Relaxed crystal structures

Ti3VFe4Sb4 (P-43m), relaxed in r2SCAN:
{"group": "P-43m", "cell": {"a": 5.968}, "sites": [["V", "1a", 0, 0, 0], ["Ti", "3c", 0, 0.5, 0.5], ["Fe", "4e", 0.245, 0.245, 0.245], ["Sb", "1b", 0.5, 0.5, 0.5], ["Sb", "3d", 0.5, 0, 0]]}

RbFe4Sb12 (Im-3), relaxed in r2SCAN:
{"group": "Im-3", "cell": {"a": 9.281}, "sites": [["Rb", "2a", 0, 0, 0], ["Fe", "8c", 0.25, 0.25, 0.25], ["Sb", "24g", 0, 0.3412, 0.1599]]}

Ti3TaFe4Sb4 (P-43m), relaxed in r2SCAN:
{"group": "P-43m", "cell": {"a": 5.97}, "sites": [["Ta", "1a", 0, 0, 0], ["Ti", "3c", 0, 0.5, 0.5], ["Fe", "4e", 0.2478, 0.2478, 0.2478], ["Sb", "1b", 0.5, 0.5, 0.5], ["Sb", "3d", 0.5, 0, 0]]}

VFeRuSi (F-43m), relaxed in r2SCAN:
{"group": "F-43m", "cell": {"a": 5.797}, "sites": [["V", "4a", 0, 0, 0], ["Fe", "4c", 0.25, 0.25, 0.25], ["Ru", "4d", 0.75, 0.75, 0.75], ["Si", "4b", 0.5, 0.5, 0.5]]}

Ti4Fe3CoSb4 (P-43m), relaxed in r2SCAN:
{"group": "P-43m", "cell": {"a": 5.953}, "sites": [["Co", "1a", 0, 0, 0], ["Fe", "3c", 0, 0.5, 0.5], ["Ti", "4e", 0.2458, 0.2458, 0.2458], ["Sb", "4e", 0.749, 0.749, 0.749]]}

Ti3VFe4Sb4 (I-42m), relaxed in r2SCAN:
{"group": "I-42m", "cell": {"a": 5.962, "c": 11.946}, "sites": [["V", "2a", 0, 0, 0], ["Ti", "2b", 0, 0, 0.5], ["Ti", "4d", 0, 0.5, 0.25], ["Fe", "8i", 0.2433, 0.2433, 0.1225], ["Sb", "4c", 0, 0.5, 0], ["Sb", "4e", 0, 0, 0.2537]]}

Ti3VFe4Sb4 (Pm), relaxed in r2SCAN:
{"group": "Pm", "cell": {"a": 6.851, "b": 4.084, "c": 7.421, "beta": 94.62}, "sites": [["V", "1a", 0.01, 0, 0.7], ["Ti", "1a", 0.4813, 0, 0.7551], ["Ti", "1b", 0.9329, 0.5, 0.2984], ["Ti", "1b", 0.4578, 0.5, 0.2392], ["Fe", "1a", 0.0704, 0, 0.0459], ["Fe", "1a", 0.5999, 0, 0.4275], ["Fe", "1b", 0.8728, 0.5, 0.9562], ["Fe", "1b", 0.3499, 0.5, 0.5669], ["Sb", "1a", 0.6968, 0, 0.0983], ["Sb", "1a", 0.2106, 0, 0.3876], ["Sb", "1b", 0.2429, 0.5, 0.8944], ["Sb", "1b", 0.7369, 0.5, 0.6137]]}

NaFe4Sb12 (Cm), relaxed in r2SCAN:
{"group": "Im", "cell": {"a": 9.287, "b": 9.494, "c": 9.328, "beta": 89.79}, "sites": [["Na", "2a", 0.188, 0, 0.3142], ["Sb", "2a", 0.9316, 0, 0.8949], ["Sb", "2a", 0.8637, 0, 0.2584], ["Sb", "2a", 0.1623, 0, 0.6825], ["Sb", "2a", 0.8677, 0, 0.5715], ["Sb", "4b", 0.0021, 0.343, 0.1594], ["Sb", "4b", -0.0047, 0.3362, 0.8448], ["Sb", "4b", 0.3238, 0.1688, 0.0071], ["Sb", "4b", 0.6424, 0.1597, 0.003], ["Fe", "4b", 0.2694, 0.3082, 0.2496], ["Fe", "4b", 0.7478, 0.2474, 0.2481]]}

NaFe4Sb12 (R3), relaxed in r2SCAN:
{"group": "R3", "cell": {"a": 13.115, "c": 8.779}, "sites": [["Na", "3a", 0, 0, 0.6553], ["Fe", "3a", 0, 0, 0.1661], ["Fe", "9b", 0.4805, 0.0194, -0.0815], ["Sb", "9b", 0.1796, 1.0406, 0.3405], ["Sb", "9b", 0.7279, -0.0299, 0.7017], ["Sb", "9b", 0.0794, 0.8681, 0.0199], ["Sb", "9b", 0.9191, 0.2372, 0.8772]]}

NaFe4Sb12 (P1), relaxed in r2SCAN:
{"group": "P1", "cell": {"a": 8.02, "b": 8.089, "c": 8.226, "alpha": 108.48, "beta": 109.65, "gamma": 109.13}, "sites": [["Na", "1a", 0, 0, 0], ["Fe", "1a", 0.0026, 0.7645, 0.5332], ["Fe", "1a", 0.4822, 0.2281, 0.4579], ["Fe", "1a", 0.5383, 0.7601, 0.993], ["Fe", "1a", 0.9975, 0.5002, 0.002], ["Sb", "1a", 0.0958, 0.5093, 0.3426], ["Sb", "1a", 0.1574, 0.0907, 0.511], ["Sb", "1a", 0.2436, 0.4152, 0.8934], ["Sb", "1a", 0.3559, 0.8294, 0.2073], ["Sb", "1a", 0.3649, 0.9322, 0.8357], ["Sb", "1a", 0.4775, 0.2994, 0.1558], ["Sb", "1a", 0.4907, 0.572, 0.6436], ["Sb", "1a", 0.6664, 0.1688, 0.7523], ["Sb", "1a", 0.6947, 0.8324, 0.5221], ["Sb", "1a", 0.7898, 0.6292, 0.1407], ["Sb", "1a", 0.8165, 0.1279, 0.2879], ["Sb", "1a", 0.8716, 0.5328, 0.6818]]}
